Relaxed structures: In0.5Ga0.5P/In0.9375Al0.0625P on GaAs(001)

Each layer is strained to the substrate's lattice, and an alloy is one quasirandom cell.

A superlattice of the two layers (AlGa12In35P48), relaxed in r2SCAN:
96
Lattice="7.9917 0 0 0 7.9917 0 0 0 35.2332" pbc="T T T"
Ga 4.004 4.007 0.613
Ga 7.974 4.011 0.614
Ga 4.008 7.976 0.638
In 7.973 7.982 0.666
P 1.996 3.996 1.887
P 2.114 0.006 2.017
P 5.985 4.074 1.959
P 5.872 7.902 2.087
Ga 5.948 5.947 3.425
In 2.043 2.045 3.48
In 5.955 2.033 3.473
In 2.032 5.953 3.472
P 7.867 5.988 4.798
P 0.001 1.992 4.936
P 4.113 5.883 4.924
P 4.002 2.11 5.063
Ga 4.041 4.04 6.402
In 7.954 4.034 6.394
In 7.945 7.943 6.397
In 4.035 7.953 6.4
P 2.108 4.107 7.752
P 5.889 4.002 7.872
P 1.995 7.879 7.873
P 5.989 0.005 7.993
In 2.036 2.035 9.221
Ga 5.954 2.041 9.242
Ga 2.04 5.952 9.213
Ga 5.962 5.962 9.226
P 0.004 5.881 10.466
P 7.885 2.118 10.579
P 4.003 5.988 10.588
P 4.104 2 10.701
Ga 7.952 4.041 11.937
In 7.959 7.958 11.912
Ga 4.03 4.032 11.959
Ga 4.041 7.952 11.958
P 1.991 4.004 13.191
P 2.094 0 13.266
P 5.995 4.113 13.323
P 5.911 7.88 13.397
In 2.019 2.023 14.753
In 5.978 2.019 14.768
In 2.014 5.976 14.765
Ga 5.976 5.978 14.796
P 4.086 5.971 16.216
P 7.9 5.993 16.179
P 0.008 1.998 16.259
P 3.992 2.017 16.3
In 4.008 4.016 17.809
In 7.979 4.014 17.76
In 4.008 7.971 17.766
In 7.979 7.972 17.758
P 5.996 -0.001 19.305
P 1.985 4.004 19.304
P 6.008 3.995 19.321
P 1.995 7.981 19.289
In 1.994 1.993 20.841
In 5.997 1.993 20.838
In 1.994 5.997 20.837
In 5.998 5.997 20.833
P 4.008 1.997 22.378
P 7.98 1.995 22.384
P 4 5.993 22.353
P 7.989 5.995 22.361
In 4.02 4.01 23.9
In 7.967 4.01 23.902
In 4.02 7.976 23.899
In 7.967 7.976 23.903
P 1.998 0 25.385
P 1.998 3.994 25.389
P 5.994 4.097 25.487
P 5.995 7.889 25.483
In 1.995 1.994 26.906
In 5.997 1.994 26.904
In 1.995 5.996 26.908
Al 5.996 5.996 26.906
P 4.097 6.005 28.32
P 7.89 5.996 28.333
P 0.001 1.995 28.431
P 3.995 1.986 28.417
In 4.01 4.019 29.88
In 7.976 4.019 29.916
In 4.011 7.967 29.922
In 7.976 7.967 29.924
P 2.016 4.007 31.412
P 5.974 3.999 31.437
P 1.999 7.981 31.448
P 5.992 7.988 31.472
In 2.019 2.014 32.972
In 5.973 2.014 32.974
In 2.018 5.978 32.97
In 5.972 5.978 32.977
P 7.982 2.089 34.484
P 0 5.907 34.466
P 3.993 5.998 34.542
P 4.007 1.99 34.56
